Relaxed surfaces of LaSrC4 (I41/amd)

Miller indices refer to the conventional cell with roughly a = 5.7 Å, c = 13.4 Å. A slab's termination, or an adsorbate's site, needn't be the most stable one. Unless it was free, the lattice is the bulk crystal's, which may come from another functional.

A (100) slab (32 C, 8 La and 8 Sr atoms), relaxed in r2SCAN:
48
Lattice="5.6501 0 0 0 13.3586 0 0 0 24.1151" pbc="T T F"
C 1.413 0.991 7.825
C 1.413 2.26 7.768
C 4.238 4.329 7.833
Sr 1.413 5.002 7.819
C 4.238 5.59 7.804
C 1.413 7.768 7.804
Sr 4.238 8.357 7.819
C 1.413 9.03 7.833
C 4.238 11.098 7.768
C 4.238 12.368 7.825
La 4.238 1.649 8.047
La 1.413 11.71 8.047
C 1.413 4.403 10.613
C 1.413 5.674 10.615
C 4.238 7.684 10.615
C 4.238 8.955 10.613
C 4.238 1.071 10.673
Sr 1.413 1.66 10.687
C 4.238 2.355 10.67
La 4.238 4.994 10.678
La 1.413 8.365 10.678
C 1.413 11.004 10.67
Sr 4.238 11.698 10.687
C 1.413 12.288 10.673
La 4.238 1.686 13.437
C 4.238 4.325 13.445
Sr 1.413 5.019 13.428
C 4.238 5.609 13.442
C 1.413 7.75 13.442
Sr 4.238 8.34 13.428
C 1.413 9.034 13.445
La 1.413 11.673 13.437
C 1.413 1.005 13.5
C 1.413 2.276 13.502
C 4.238 11.083 13.502
C 4.238 12.354 13.5
La 4.238 5.03 16.068
La 1.413 8.328 16.068
C 4.238 1.089 16.311
Sr 1.413 1.677 16.296
C 4.238 2.351 16.282
C 1.413 4.419 16.347
C 1.413 5.688 16.29
C 4.238 7.67 16.29
C 4.238 8.94 16.347
C 1.413 11.008 16.282
Sr 4.238 11.681 16.296
C 1.413 12.27 16.311
